Relaxed structures: Ti3SnN

In Ti3SnN, one Ti atom in 18 (15-fold site) was replaced by Fe, Mo or W. All runs used one cell of 30 atoms, in which the atoms and the lattice relaxed.

Fe substituting for Ti (15-fold site) in Ti3SnN (Cmcm), 1 in 18, spin-polarized, relaxed in PBEsol:
{"group": "Amm2", "cell": {"a": 8.235, "b": 9.246, "c": 11.424}, "sites": [["Fe", "2a", 0, 0, 0.3584], ["N", "4c", 0.2425, 0, 0.3328], ["N", "8f", 0.2491, 0.1686, 0.8336], ["Sn", "2a", 0, 0, 0.0731], ["Sn", "2b", 0.5, 0, 0.591], ["Sn", "4d", 0, 0.1614, 0.5755], ["Sn", "4e", 0.5, 0.1685, 0.0902], ["Ti", "2b", 0.5, 0, 0.302], ["Ti", "4c", 0.211, 0, 0.7206], ["Ti", "4c", 0.2898, 0, 0.9487], ["Ti", "4d", 0, 0.168, 0.8661], ["Ti", "4e", 0.5, 0.1685, 0.8039], ["Ti", "8f", 0.2058, 0.1648, 0.2184], ["Ti", "8f", 0.2847, 0.1635, 0.4479]]}

Fe substituting for Ti (15-fold site) in Ti3SnN (Cmcm), 1 in 18, spin-polarized, relaxed in r2SCAN (doubtful):
{"group": "Amm2", "cell": {"a": 8.354, "b": 9.33, "c": 11.45}, "sites": [["Fe", "2a", 0, 0, 0.3601], ["N", "4c", 0.2497, 0, 0.3321], ["N", "8f", 0.249, 0.1685, 0.8337], ["Sn", "2a", 0, 0, 0.0744], ["Sn", "2b", 0.5, 0, 0.591], ["Sn", "4d", 0, 0.1622, 0.5764], ["Sn", "4e", 0.5, 0.1689, 0.0895], ["Ti", "2b", 0.5, 0, 0.3002], ["Ti", "4c", 0.2121, 0, 0.7203], ["Ti", "4c", 0.2887, 0, 0.9489], ["Ti", "4d", 0, 0.1674, 0.866], ["Ti", "4e", 0.5, 0.1681, 0.8039], ["Ti", "8f", 0.2081, 0.165, 0.2184], ["Ti", "8f", 0.2848, 0.1633, 0.4479]]}

Fe substituting for Ti (15-fold site) in Ti3SnN (Cmcm), 1 in 18, spin-polarized, relaxed in HSE06 (doubtful):
{"group": "Amm2", "cell": {"a": 8.427, "b": 9.23, "c": 11.362}, "sites": [["Fe", "2a", 0, 0, 0.3559], ["N", "4c", 0.2551, 0, 0.3324], ["N", "8f", 0.2492, 0.1679, 0.8338], ["Sn", "2a", 0, 0, 0.0759], ["Sn", "2b", 0.5, 0, 0.5899], ["Sn", "4d", 0, 0.1629, 0.5784], ["Sn", "4e", 0.5, 0.1688, 0.0882], ["Ti", "2b", 0.5, 0, 0.301], ["Ti", "4c", 0.2155, 0, 0.72], ["Ti", "4c", 0.2848, 0, 0.9489], ["Ti", "4d", 0, 0.1703, 0.8644], ["Ti", "4e", 0.5, 0.1668, 0.806], ["Ti", "8f", 0.2138, 0.1659, 0.2184], ["Ti", "8f", 0.2815, 0.1637, 0.448]]}

Fe substituting for Ti (15-fold site) in Ti3SnN (Cmcm), 1 in 18, spin-polarized, relaxed in HISS (doubtful):
{"group": "Amm2", "cell": {"a": 8.491, "b": 9.187, "c": 11.26}, "sites": [["Fe", "2a", 0, 0, 0.3537], ["N", "4c", 0.2557, 0, 0.3329], ["N", "8f", 0.248, 0.168, 0.833], ["Sn", "2a", 0, 0, 0.0766], ["Sn", "2b", 0.5, 0, 0.5876], ["Sn", "4d", 0, 0.1633, 0.5797], ["Sn", "4e", 0.5, 0.1681, 0.0875], ["Ti", "2b", 0.5, 0, 0.3041], ["Ti", "4c", 0.2175, 0, 0.7185], ["Ti", "4c", 0.2822, 0, 0.9487], ["Ti", "4d", 0, 0.1723, 0.8632], ["Ti", "4e", 0.5, 0.1628, 0.8085], ["Ti", "8f", 0.217, 0.166, 0.2179], ["Ti", "8f", 0.2789, 0.1645, 0.4491]]}

Mo substituting for Ti (15-fold site) in Ti3SnN (Cmcm), 1 in 18, relaxed in PBEsol:
{"group": "Amm2", "cell": {"a": 8.358, "b": 9.263, "c": 11.304}, "sites": [["Mo", "2a", 0, 0, 0.3577], ["N", "4c", 0.2542, 0, 0.3323], ["N", "8f", 0.2498, 0.1674, 0.834], ["Sn", "2a", 0, 0, 0.0775], ["Sn", "2b", 0.5, 0, 0.5901], ["Sn", "4d", 0, 0.1634, 0.5763], ["Sn", "4e", 0.5, 0.1682, 0.0889], ["Ti", "2b", 0.5, 0, 0.3017], ["Ti", "4c", 0.2147, 0, 0.7192], ["Ti", "4c", 0.2856, 0, 0.9505], ["Ti", "4d", 0, 0.1657, 0.8639], ["Ti", "4e", 0.5, 0.1668, 0.8055], ["Ti", "8f", 0.2119, 0.167, 0.2169], ["Ti", "8f", 0.2845, 0.1652, 0.4491]]}

Mo substituting for Ti (15-fold site) in Ti3SnN (Cmcm), 1 in 18, relaxed in r2SCAN:
{"group": "Amm2", "cell": {"a": 8.417, "b": 9.329, "c": 11.395}, "sites": [["Mo", "2a", 0, 0, 0.3565], ["N", "4c", 0.2556, 0, 0.3322], ["N", "8f", 0.2496, 0.1677, 0.8341], ["Sn", "2a", 0, 0, 0.0776], ["Sn", "2b", 0.5, 0, 0.5908], ["Sn", "4d", 0, 0.1627, 0.5759], ["Sn", "4e", 0.5, 0.1687, 0.0891], ["Ti", "2b", 0.5, 0, 0.3004], ["Ti", "4c", 0.2143, 0, 0.7198], ["Ti", "4c", 0.2858, 0, 0.9507], ["Ti", "4d", 0, 0.165, 0.865], ["Ti", "4e", 0.5, 0.1667, 0.8052], ["Ti", "8f", 0.2114, 0.167, 0.2169], ["Ti", "8f", 0.2846, 0.1648, 0.4488]]}

Mo substituting for Ti (15-fold site) in Ti3SnN (Cmcm), 1 in 18, relaxed in HSE06:
{"group": "Amm2", "cell": {"a": 8.417, "b": 9.217, "c": 11.36}, "sites": [["Mo", "2a", 0, 0, 0.3558], ["N", "4c", 0.2559, 0, 0.3326], ["N", "8f", 0.2497, 0.1677, 0.834], ["Sn", "2a", 0, 0, 0.0788], ["Sn", "2b", 0.5, 0, 0.5905], ["Sn", "4d", 0, 0.1631, 0.5759], ["Sn", "4e", 0.5, 0.1684, 0.0889], ["Ti", "2b", 0.5, 0, 0.301], ["Ti", "4c", 0.2162, 0, 0.7196], ["Ti", "4c", 0.2838, 0, 0.9504], ["Ti", "4d", 0, 0.1631, 0.8642], ["Ti", "4e", 0.5, 0.1668, 0.8057], ["Ti", "8f", 0.2135, 0.167, 0.2173], ["Ti", "8f", 0.2831, 0.1649, 0.4485]]}

W substituting for Ti (15-fold site) in Ti3SnN (Cmcm), 1 in 18, relaxed in PBEsol:
{"group": "Amm2", "cell": {"a": 8.337, "b": 9.26, "c": 11.339}, "sites": [["N", "4c", 0.2533, 0, 0.3323], ["N", "8f", 0.2499, 0.1672, 0.8339], ["Sn", "2a", 0, 0, 0.0762], ["Sn", "2b", 0.5, 0, 0.5903], ["Sn", "4d", 0, 0.1635, 0.5765], ["Sn", "4e", 0.5, 0.168, 0.0893], ["Ti", "2b", 0.5, 0, 0.3018], ["Ti", "4c", 0.2141, 0, 0.7195], ["Ti", "4c", 0.2862, 0, 0.9503], ["Ti", "4d", 0, 0.1669, 0.8641], ["Ti", "4e", 0.5, 0.1667, 0.805], ["Ti", "8f", 0.211, 0.1671, 0.217], ["Ti", "8f", 0.2849, 0.1654, 0.4489], ["W", "2a", 0, 0, 0.3584]]}

W substituting for Ti (15-fold site) in Ti3SnN (Cmcm), 1 in 18, relaxed in r2SCAN:
{"group": "Amm2", "cell": {"a": 8.388, "b": 9.325, "c": 11.438}, "sites": [["N", "4c", 0.2541, 0, 0.3321], ["N", "8f", 0.2498, 0.1675, 0.834], ["Sn", "2a", 0, 0, 0.0761], ["Sn", "2b", 0.5, 0, 0.591], ["Sn", "4d", 0, 0.1626, 0.5759], ["Sn", "4e", 0.5, 0.1685, 0.0895], ["Ti", "2b", 0.5, 0, 0.3004], ["Ti", "4c", 0.2135, 0, 0.7202], ["Ti", "4c", 0.2866, 0, 0.9505], ["Ti", "4d", 0, 0.1664, 0.8654], ["Ti", "4e", 0.5, 0.1664, 0.8046], ["Ti", "8f", 0.21, 0.1671, 0.217], ["Ti", "8f", 0.2853, 0.1649, 0.4485], ["W", "2a", 0, 0, 0.3577]]}

W substituting for Ti (15-fold site) in Ti3SnN (Cmcm), 1 in 18, relaxed in HSE06:
{"group": "Amm2", "cell": {"a": 8.389, "b": 9.216, "c": 11.402}, "sites": [["N", "4c", 0.2545, 0, 0.3324], ["N", "8f", 0.2499, 0.1675, 0.834], ["Sn", "2a", 0, 0, 0.0771], ["Sn", "2b", 0.5, 0, 0.5908], ["Sn", "4d", 0, 0.1631, 0.576], ["Sn", "4e", 0.5, 0.1683, 0.0893], ["Ti", "2b", 0.5, 0, 0.3007], ["Ti", "4c", 0.2154, 0, 0.7201], ["Ti", "4c", 0.2845, 0, 0.9502], ["Ti", "4d", 0, 0.1649, 0.8645], ["Ti", "4e", 0.5, 0.1663, 0.8052], ["Ti", "8f", 0.2121, 0.1672, 0.2174], ["Ti", "8f", 0.2839, 0.165, 0.4483], ["W", "2a", 0, 0, 0.3574]]}
